Relaxed structures: Fd-3m NdPt2(111) on P-6m2 WC(10-10)

3 cells of NdPt2(111) on 10 of WC(10-10), with [10-1] along [0001]; the film is strained by +3.5% and +2.1% in the plane and −2.3% along its normal. The learned potential PET-MAD placed the film on the substrate, for up to three pairs of terminations. DFT then relaxed up to 6 Å on each side of the interface, with the rest of the substrate held and the rest of the film rigid, and the same atoms of each slab alone.

The interface (50 C, 18 Nd, 36 Pt and 50 W atoms), relaxed in r2SCAN+rVV10:
154
Lattice="-5.6658 0 0 -2.8329 -14.5245 0 0 0 38.4" pbc="T T F"
W -5.668 -11.62 7.272
W -2.835 -11.62 7.272
W -5.668 -8.715 7.272
W -2.835 -8.715 7.272
W -5.668 -5.81 7.272
W -2.835 -5.81 7.272
W -5.668 -2.905 7.272
W -2.835 -2.905 7.272
W -2.835 0 7.272
W -0.002 0 7.272
C -7.086 -13.072 7.998
C -4.253 -13.072 7.998
C -7.086 -10.168 7.998
C -4.253 -10.168 7.998
C -4.253 -7.263 7.998
C -1.42 -7.263 7.998
C -4.253 -4.358 7.998
C -1.42 -4.358 7.998
C -4.253 -1.453 7.998
C -1.42 -1.453 7.998
W -5.667 -13.072 9.703
W -2.834 -13.072 9.703
W -5.667 -10.167 9.703
W -2.834 -10.167 9.703
W -5.667 -7.262 9.703
W -2.834 -7.262 9.703
W -5.667 -4.357 9.703
W -2.834 -4.357 9.703
W -5.667 -1.452 9.703
W -2.834 -1.452 9.703
C -7.087 -11.62 10.559
C -4.254 -11.62 10.559
C -7.087 -8.715 10.559
C -4.254 -8.715 10.559
C -4.254 -5.81 10.559
C -1.421 -5.81 10.559
C -4.254 -2.905 10.559
C -1.421 -2.905 10.559
C -4.254 0 10.559
C -1.421 0 10.559
W -5.666 -11.62 12.233
W -2.833 -11.62 12.233
W -5.666 -8.715 12.233
W -2.833 -8.715 12.233
W -5.666 -5.81 12.233
W -2.833 -5.81 12.233
W -5.666 -2.905 12.233
W -2.833 -2.905 12.233
W -2.833 0 12.233
W 0 0 12.233
C -7.082 -13.072 13.071
C -4.249 -13.072 13.071
C -7.082 -10.167 13.071
C -4.249 -10.167 13.071
C -4.249 -7.262 13.071
C -1.416 -7.262 13.071
C -4.249 -4.357 13.071
C -1.416 -4.357 13.071
C -4.249 -1.452 13.071
C -1.416 -1.452 13.071
W -5.668 -13.071 14.748
W -2.836 -13.075 14.744
W -5.664 -10.165 14.749
W -2.834 -10.165 14.742
W -5.666 -1.45 14.748
W -2.836 -1.45 14.746
W -5.66 -7.262 14.758
W -2.831 -7.262 14.757
W -5.662 -4.36 14.752
W -2.832 -4.361 14.752
C -7.09 -14.519 15.589
C -7.075 -11.617 15.574
C -4.26 -11.618 15.582
C -7.074 -8.717 15.57
C -4.249 -8.714 15.611
C -4.246 -5.812 15.616
C -1.41 -5.805 15.579
C -4.25 -2.911 15.588
C -1.412 -2.905 15.574
C -1.421 -0.001 15.585
W -2.832 -11.599 17.203
W -2.816 -2.919 17.242
W -2.847 -14.519 17.29
W -5.678 -11.623 17.296
W -5.653 -8.731 17.285
W -2.824 -8.71 17.262
W -5.665 -5.795 17.29
W -2.828 -5.797 17.293
W -5.672 -2.906 17.266
W -2.853 -0.015 17.257
C -1.419 -7.27 17.794
C -4.24 -1.439 17.92
C -4.317 -13.079 17.95
C -7.078 -10.148 17.98
C -1.412 -4.353 17.99
C -1.423 -1.462 17.997
C -7.148 -13.059 18.059
C -4.197 -10.208 18.088
C -4.241 -4.343 18.129
C -4.251 -7.264 18.181
Pt -4.156 -5.7 19.918
Nd -3.555 -12.162 20.041
Pt -6.745 -10.331 19.984
Pt -1.231 -1.051 19.992
Nd -6.887 -7.324 20.101
Nd -4.093 -2.459 20.112
Nd -6.448 -13.669 20.418
Nd -4.063 -8.941 20.416
Nd -1.273 -4.129 20.439
Pt -5.304 -11.318 22.293
Pt -3.92 -13.816 22.368
Pt -5.368 -6.502 22.423
Pt -2.628 -6.505 22.428
Pt -3.99 -4.149 22.423
Pt -2.53 -1.645 22.445
Pt -2.382 -11.364 22.496
Pt -6.746 -8.982 22.478
Pt -5.44 -1.645 22.46
Nd -6.78 -13.781 23.938
Nd -1.139 -4.096 23.944
Nd -3.956 -8.938 23.971
Pt -3.995 -12.164 24.549
Pt -6.812 -7.301 24.58
Pt -3.967 -2.502 24.578
Nd -6.799 -10.54 25.054
Nd -3.966 -5.698 25.054
Nd -1.133 -0.857 25.054
Pt -5.378 -12.969 26.721
Pt -2.551 -12.966 26.719
Pt -3.966 -10.545 26.718
Pt -5.384 -8.125 26.719
Pt -2.545 -8.127 26.721
Pt -1.133 -5.704 26.718
Pt -5.378 -3.285 26.721
Pt -2.551 -3.283 26.719
Pt -3.966 -0.862 26.718
Nd -6.803 -10.533 28.417
Nd -3.97 -5.691 28.417
Nd -1.137 -0.85 28.417
Pt -6.8 -13.769 28.879
Pt -3.967 -8.927 28.879
Pt -1.134 -4.086 28.879
Nd -3.969 -12.126 30.092
Nd -6.802 -7.285 30.092
Nd -3.969 -2.443 30.092
Pt -6.8 -12.097 30.999
Pt -5.419 -9.726 31.007
Pt -2.513 -9.724 31.01
Pt -3.967 -7.255 30.999
Pt -5.345 -4.883 31.01
Pt -2.586 -4.884 31.007
Pt -1.135 -2.414 30.999
Pt -5.419 -0.043 31.007
Pt -2.513 -0.041 31.01

The strained slab of Fd-3m NdPt2(111) alone (18 Nd and 36 Pt atoms), relaxed in r2SCAN+rVV10:
54
Lattice="-5.6658 0 0 -2.8329 -14.5245 0 0 0 25.6" pbc="T T F"
Nd -3.629 -2.499 7.247
Nd -4.011 -12.14 7.299
Nd -6.493 -7.243 7.27
Pt -6.47 -10.324 7.708
Pt -3.763 -5.576 7.702
Pt -1.047 -0.77 7.699
Nd -6.811 -13.807 8.425
Nd -3.67 -8.865 8.417
Nd -0.829 -4.021 8.44
Pt -2.384 -11.298 9.812
Pt -3.808 -13.705 9.943
Pt -5.222 -11.301 9.94
Pt -5.14 -6.471 9.918
Pt -2.296 -6.428 9.877
Pt -5.199 -1.635 9.883
Pt -2.375 -1.593 9.935
Pt -6.598 -8.86 9.985
Pt -3.734 -4.02 9.953
Nd -6.592 -13.67 11.677
Nd -3.76 -8.847 11.677
Nd -0.94 -4 11.692
Pt -3.737 -12.052 12.109
Pt -6.597 -7.197 12.12
Pt -3.788 -2.374 12.12
Nd -6.599 -10.438 12.614
Nd -3.766 -5.596 12.614
Nd -0.933 -0.754 12.614
Pt -8.017 -12.864 14.279
Pt -5.178 -12.866 14.282
Pt -3.766 -10.443 14.278
Pt -5.184 -8.023 14.279
Pt -2.345 -8.025 14.282
Pt -6.599 -5.601 14.278
Pt -5.178 -3.183 14.282
Pt -2.351 -3.181 14.279
Pt -3.766 -0.76 14.278
Nd -6.603 -10.43 15.977
Nd -3.77 -5.589 15.977
Nd -0.937 -0.747 15.977
Pt -6.6 -13.666 16.439
Pt -3.767 -8.825 16.439
Pt -0.934 -3.983 16.439
Nd -3.769 -12.024 17.652
Nd -6.602 -7.182 17.652
Nd -3.769 -2.341 17.652
Pt -8.052 -14.465 18.567
Pt -5.146 -14.463 18.57
Pt -6.6 -11.994 18.56
Pt -5.219 -9.623 18.567
Pt -2.313 -9.622 18.57
Pt -3.767 -7.153 18.56
Pt -5.146 -4.78 18.57
Pt -2.386 -4.782 18.567
Pt -0.935 -2.311 18.56

The interface (50 C, 18 Nd, 36 Pt and 50 W atoms), relaxed in r2SCAN+rVV10:
154
Lattice="-5.6658 0 0 -2.8329 -14.5245 0 0 0 38.4" pbc="T T F"
W -5.668 -11.62 6.713
W -2.835 -11.62 6.713
W -5.668 -8.715 6.713
W -2.835 -8.715 6.713
W -5.668 -5.81 6.713
W -2.835 -5.81 6.713
W -5.668 -2.905 6.713
W -2.835 -2.905 6.713
W -2.835 0 6.713
W -0.002 0 6.713
C -7.086 -13.072 7.439
C -4.253 -13.072 7.439
C -7.086 -10.168 7.439
C -4.253 -10.168 7.439
C -4.253 -7.263 7.439
C -1.42 -7.263 7.439
C -4.253 -4.358 7.439
C -1.42 -4.358 7.439
C -4.253 -1.453 7.439
C -1.42 -1.453 7.439
W -5.667 -13.072 9.144
W -2.834 -13.072 9.144
W -5.667 -10.167 9.144
W -2.834 -10.167 9.144
W -5.667 -7.262 9.144
W -2.834 -7.262 9.144
W -5.667 -4.357 9.144
W -2.834 -4.357 9.144
W -5.667 -1.452 9.144
W -2.834 -1.452 9.144
C -7.087 -11.62 10
C -4.254 -11.62 10
C -7.087 -8.715 10
C -4.254 -8.715 10
C -4.254 -5.81 10
C -1.421 -5.81 10
C -4.254 -2.905 10
C -1.421 -2.905 10
C -4.254 0 10
C -1.421 0 10
W -5.666 -11.62 11.674
W -2.833 -11.62 11.674
W -5.666 -8.715 11.674
W -2.833 -8.715 11.674
W -5.666 -5.81 11.674
W -2.833 -5.81 11.674
W -5.666 -2.905 11.674
W -2.833 -2.905 11.674
W -2.833 0 11.674
W 0 0 11.674
C -7.082 -13.072 12.513
C -4.249 -13.072 12.513
C -7.082 -10.167 12.513
C -4.249 -10.167 12.513
C -4.249 -7.262 12.513
C -1.416 -7.262 12.513
C -4.249 -4.357 12.513
C -1.416 -4.357 12.513
C -4.249 -1.452 12.513
C -1.416 -1.452 12.513
W -5.669 -13.076 14.2
W -2.836 -13.072 14.199
W -5.663 -10.171 14.188
W -2.827 -10.166 14.192
W -5.66 -7.259 14.198
W -2.826 -7.265 14.193
W -5.667 -4.367 14.191
W -2.833 -4.365 14.19
W -5.669 -1.454 14.182
W -2.836 -1.445 14.191
C -4.265 -14.523 15.039
C -7.094 -11.618 15.044
C -4.238 -11.621 15.029
C -7.076 -8.718 15.025
C -4.229 -8.715 15.01
C -4.247 -5.81 15.04
C -4.248 -2.909 15.005
C -1.426 -2.907 15.011
C -4.248 0 15.045
C -1.409 -5.812 15.06
W -5.656 -11.585 16.685
W -5.638 -8.71 16.676
W -2.814 -8.732 16.719
W -2.819 -5.796 16.722
W -5.668 -2.906 16.66
W -2.841 -2.889 16.696
W -0.014 -0.019 16.702
W -2.839 -11.621 16.751
W -5.658 -5.812 16.767
W -2.851 -0.02 16.774
C -4.271 -10.182 17.386
C -4.244 -7.249 17.379
C -4.227 -4.354 17.428
C -4.305 -1.485 17.401
C -1.418 -1.461 17.396
C -7.149 -13.087 17.536
C -4.252 -13.067 17.483
C -7.041 -10.138 17.5
C -7.067 -7.305 17.491
C -1.469 -4.32 17.509
Pt -2.979 -13.317 19.179
Pt -6.748 -8.679 19.163
Pt -3.032 -4.197 19.156
Nd -5.881 -11.92 19.603
Nd -6.019 -2.075 19.582
Nd -3.619 -7.194 19.661
Pt -4.552 -14.4 21.283
Pt -7.363 -14.339 21.322
Pt -6.174 -7.141 21.331
Pt -4.612 -4.701 21.324
Pt -3.17 -2.305 21.28
Pt -4.751 -9.581 21.357
Pt -1.747 -4.679 21.418
Pt -3.222 -11.977 21.458
Pt -7.513 -9.632 21.458
Nd -6.002 -2.304 22.93
Nd -6.037 -12.008 22.975
Nd -3.209 -7.138 22.953
Pt -3.311 -10.319 23.531
Pt -5.973 -5.557 23.504
Pt -3.155 -0.706 23.467
Nd -3.191 -13.611 24.003
Nd -6.061 -8.736 24.004
Nd -3.171 -3.908 23.983
Pt -6.037 -13.588 25.667
Pt -7.456 -11.168 25.669
Pt -4.616 -11.17 25.671
Pt -3.205 -8.747 25.667
Pt -4.623 -6.327 25.669
Pt -1.783 -6.329 25.671
Pt -6.037 -3.905 25.667
Pt -4.616 -1.487 25.671
Pt -1.79 -1.485 25.669
Nd -3.207 -13.585 27.361
Nd -6.04 -8.744 27.361
Nd -3.207 -3.902 27.361
Pt -6.037 -11.968 27.885
Pt -3.204 -7.126 27.885
Pt -6.037 -2.285 27.885
Nd -3.204 -10.339 28.311
Nd -6.037 -5.497 28.311
Nd -3.204 -0.656 28.311
Pt -7.458 -12.786 30.088
Pt -4.587 -12.751 30.083
Pt -6.054 -10.318 30.085
Pt -4.625 -7.945 30.088
Pt -1.755 -7.909 30.083
Pt -3.221 -5.476 30.085
Pt -4.587 -3.067 30.083
Pt -1.793 -3.103 30.088
Pt -0.389 -0.635 30.085
Nd -3.221 -10.333 31.538
Nd -6.054 -5.492 31.538
Nd -3.221 -0.65 31.538

The strained slab of Fd-3m NdPt2(111) alone (18 Nd and 36 Pt atoms), relaxed in r2SCAN+rVV10:
54
Lattice="-5.6658 0 0 -2.8329 -14.5245 0 0 0 25.92" pbc="T T F"
Nd -6.014 -14.39 6.729
Nd -3.267 -10.907 6.819
Pt -3.197 -2.886 6.786
Pt -3.18 -13.779 7.111
Nd -6.029 -2.364 7.408
Pt -6.094 -11.449 7.499
Pt -7.413 -9.662 9.172
Pt -4.702 -9.679 9.175
Pt -4.638 -4.634 9.218
Pt -1.774 -4.646 9.221
Pt -6.05 -7.249 9.29
Pt -3.195 -2.345 9.318
Pt -4.67 -0.054 9.329
Pt -1.717 -0.055 9.322
Pt -3.196 -12.152 9.357
Nd -3.215 -7.229 10.152
Nd -6.03 -12.086 10.464
Nd -6.029 -2.371 10.861
Pt -6.034 -5.537 11.331
Pt -3.21 -10.339 11.352
Pt -3.192 -0.743 11.423
Nd -6.044 -8.732 11.861
Nd -3.197 -4.094 11.858
Nd -3.197 -13.577 11.976
Pt -6.033 -13.613 13.521
Pt -7.451 -11.193 13.522
Pt -4.612 -11.195 13.524
Pt -3.2 -8.772 13.521
Pt -4.618 -6.352 13.522
Pt -1.779 -6.354 13.524
Pt -6.033 -3.93 13.521
Pt -4.612 -1.512 13.524
Pt -1.785 -1.51 13.522
Nd -3.203 -13.61 15.215
Nd -6.036 -8.769 15.215
Nd -3.203 -3.927 15.215
Pt -6.032 -11.993 15.738
Pt -3.2 -7.151 15.738
Pt -6.032 -2.309 15.738
Nd -3.2 -10.363 16.164
Nd -6.033 -5.522 16.164
Nd -3.2 -0.68 16.164
Pt -7.454 -12.811 17.942
Pt -4.583 -12.775 17.936
Pt -6.05 -10.343 17.939
Pt -4.621 -7.97 17.942
Pt -1.75 -7.934 17.936
Pt -3.217 -5.501 17.939
Pt -4.583 -3.092 17.936
Pt -1.788 -3.128 17.942
Pt -0.384 -0.66 17.939
Nd -3.216 -10.358 19.391
Nd -6.049 -5.516 19.391
Nd -3.216 -0.675 19.391

The interface (50 C, 18 Nd, 36 Pt and 50 W atoms), relaxed in r2SCAN+rVV10:
154
Lattice="-5.6658 0 0 -2.8329 -14.5245 0 0 0 40.32" pbc="T T F"
W -5.668 -11.62 7.332
W -2.835 -11.62 7.332
W -5.668 -8.715 7.332
W -2.835 -8.715 7.332
W -5.668 -5.81 7.332
W -2.835 -5.81 7.332
W -5.668 -2.905 7.332
W -2.835 -2.905 7.332
W -2.835 0 7.332
W -0.002 0 7.332
C -7.086 -13.072 8.058
C -4.253 -13.072 8.058
C -7.086 -10.168 8.058
C -4.253 -10.168 8.058
C -4.253 -7.263 8.058
C -1.42 -7.263 8.058
C -4.253 -4.358 8.058
C -1.42 -4.358 8.058
C -4.253 -1.453 8.058
C -1.42 -1.453 8.058
W -5.667 -13.072 9.762
W -2.834 -13.072 9.762
W -5.667 -10.167 9.762
W -2.834 -10.167 9.762
W -5.667 -7.262 9.762
W -2.834 -7.262 9.762
W -5.667 -4.357 9.762
W -2.834 -4.357 9.762
W -5.667 -1.452 9.762
W -2.834 -1.452 9.762
C -7.087 -11.62 10.619
C -4.254 -11.62 10.619
C -7.087 -8.715 10.619
C -4.254 -8.715 10.619
C -4.254 -5.81 10.619
C -1.421 -5.81 10.619
C -4.254 -2.905 10.619
C -1.421 -2.905 10.619
C -4.254 0 10.619
C -1.421 0 10.619
W -5.666 -11.62 12.293
W -2.833 -11.62 12.293
W -5.666 -8.715 12.293
W -2.833 -8.715 12.293
W -5.666 -5.81 12.293
W -2.833 -5.81 12.293
W -5.666 -2.905 12.293
W -2.833 -2.905 12.293
W -2.833 0 12.293
W 0 0 12.293
C -7.082 -13.072 13.131
C -4.249 -13.072 13.131
C -7.082 -10.167 13.131
C -4.249 -10.167 13.131
C -4.249 -7.262 13.131
C -1.416 -7.262 13.131
C -4.249 -4.357 13.131
C -1.416 -4.357 13.131
C -4.249 -1.452 13.131
C -1.416 -1.452 13.131
W -5.665 -13.074 14.822
W -2.832 -13.075 14.813
W -5.666 -10.168 14.807
W -2.833 -10.166 14.809
W -5.666 -7.255 14.813
W -2.833 -7.258 14.823
W -5.664 -4.36 14.816
W -2.832 -4.365 14.806
W -5.665 -1.448 14.813
W -2.832 -1.445 14.804
C -7.075 -11.621 15.645
C -4.256 -11.621 15.645
C -7.091 -8.71 15.641
C -4.24 -8.71 15.642
C -4.26 -2.904 15.629
C -1.404 -2.904 15.625
C -4.247 -5.807 15.671
C -1.418 -5.807 15.669
C -4.245 -0.001 15.665
C -1.42 0 15.663
W -2.826 -2.889 17.245
W -2.833 -11.597 17.308
W -5.665 -8.736 17.288
W -5.664 -0.013 17.349
W -5.664 -14.521 17.381
W -5.667 -11.631 17.365
W -2.832 -8.696 17.371
W -5.665 -5.801 17.361
W -2.833 -5.8 17.388
W -5.661 -2.909 17.367
C -7.078 -10.161 17.988
C -4.254 -10.164 17.989
C -4.23 -1.473 18.037
C -1.433 -1.469 18.017
C -7.118 -13.065 18.076
C -4.215 -13.067 18.07
C -7.049 -7.265 18.075
C -4.286 -7.266 18.078
C -4.223 -4.334 18.066
C -1.443 -4.335 18.052
Nd -2.852 -12.819 20.228
Nd -5.683 -7.746 20.21
Nd -2.92 -3.138 20.156
Pt -5.681 -12.731 21.925
Pt -7.128 -10.265 21.902
Pt -4.23 -10.264 21.894
Pt -2.849 -7.889 21.92
Pt -4.304 -5.42 21.92
Pt -1.41 -5.406 21.907
Pt -5.686 -3.041 21.928
Pt -4.229 -0.599 21.898
Pt -1.478 -0.607 21.908
Nd -2.842 -12.677 23.488
Nd -5.676 -7.846 23.49
Nd -2.839 -2.991 23.479
Pt -5.672 -11.045 24.001
Pt -2.84 -6.215 24.007
Pt -5.673 -1.362 24.006
Nd -5.674 -14.278 24.523
Nd -2.841 -9.446 24.515
Nd -5.673 -4.594 24.535
Pt -2.838 -14.274 26.17
Pt -7.083 -11.856 26.173
Pt -4.256 -11.854 26.171
Pt -5.671 -9.433 26.17
Pt -4.25 -7.015 26.173
Pt -1.424 -7.012 26.171
Pt -2.838 -4.591 26.17
Pt -4.256 -2.171 26.171
Pt -1.417 -2.173 26.173
Nd -5.673 -14.28 27.849
Nd -2.84 -9.439 27.849
Nd -5.673 -4.598 27.849
Pt -2.842 -12.659 28.363
Pt -5.675 -7.817 28.363
Pt -2.842 -2.976 28.363
Nd -5.672 -11.035 28.922
Nd -2.84 -6.193 28.922
Nd -5.672 -1.352 28.922
Pt -7.107 -13.486 30.53
Pt -4.254 -13.451 30.529
Pt -7.087 -8.61 30.529
Pt -4.274 -8.645 30.53
Pt -4.254 -3.768 30.529
Pt -1.441 -3.803 30.53
Pt -2.823 -11.039 30.566
Pt -5.656 -6.197 30.566
Pt -2.823 -1.356 30.566
Nd -5.788 -11.206 32.396
Nd -2.955 -6.365 32.396
Nd -5.788 -1.523 32.396
Pt -5.653 -14.138 32.717
Pt -2.82 -9.296 32.717
Pt -5.653 -4.455 32.717

The strained slab of Fd-3m NdPt2(111) alone (18 Nd and 36 Pt atoms), relaxed in r2SCAN+rVV10:
54
Lattice="-5.6658 0 0 -2.8329 -14.5245 0 0 0 25.6" pbc="T T F"
Nd -2.877 -12.725 6.744
Nd -5.678 -7.826 6.748
Nd -2.889 -2.996 6.735
Pt -4.219 -0.644 8.149
Pt -5.825 -12.704 8.18
Pt -4.168 -10.361 8.164
Pt -7.062 -10.114 8.174
Pt -2.997 -7.859 8.165
Pt -1.343 -5.521 8.154
Pt -4.233 -5.285 8.172
Pt -5.823 -3.029 8.18
Pt -1.441 -0.485 8.172
Nd -2.834 -12.659 9.904
Nd -5.664 -7.815 9.913
Nd -2.85 -2.979 9.896
Pt -5.666 -11.037 10.31
Pt -2.834 -6.202 10.31
Pt -5.673 -1.35 10.311
Nd -5.672 -14.264 10.838
Nd -2.833 -9.421 10.837
Nd -5.683 -4.577 10.848
Pt -2.835 -14.262 12.505
Pt -7.08 -11.844 12.508
Pt -4.253 -11.842 12.506
Pt -5.668 -9.42 12.505
Pt -4.247 -7.002 12.508
Pt -1.42 -7 12.506
Pt -2.835 -4.579 12.505
Pt -4.253 -2.159 12.506
Pt -1.414 -2.161 12.508
Nd -5.67 -14.268 14.184
Nd -2.837 -9.427 14.184
Nd -5.67 -4.585 14.184
Pt -2.839 -12.647 14.699
Pt -5.672 -7.805 14.699
Pt -2.839 -2.964 14.699
Nd -5.669 -11.023 15.257
Nd -2.836 -6.181 15.257
Nd -5.669 -1.339 15.257
Pt -7.104 -13.474 16.865
Pt -4.251 -13.439 16.864
Pt -2.82 -11.027 16.901
Pt -7.083 -8.598 16.864
Pt -4.271 -8.632 16.865
Pt -5.653 -6.185 16.901
Pt -4.25 -3.756 16.864
Pt -1.438 -3.791 16.865
Pt -2.82 -1.343 16.901
Nd -5.785 -11.194 18.731
Nd -2.952 -6.352 18.731
Nd -5.785 -1.511 18.731
Pt -5.649 -14.125 19.052
Pt -2.817 -9.284 19.052
Pt -5.649 -4.442 19.052
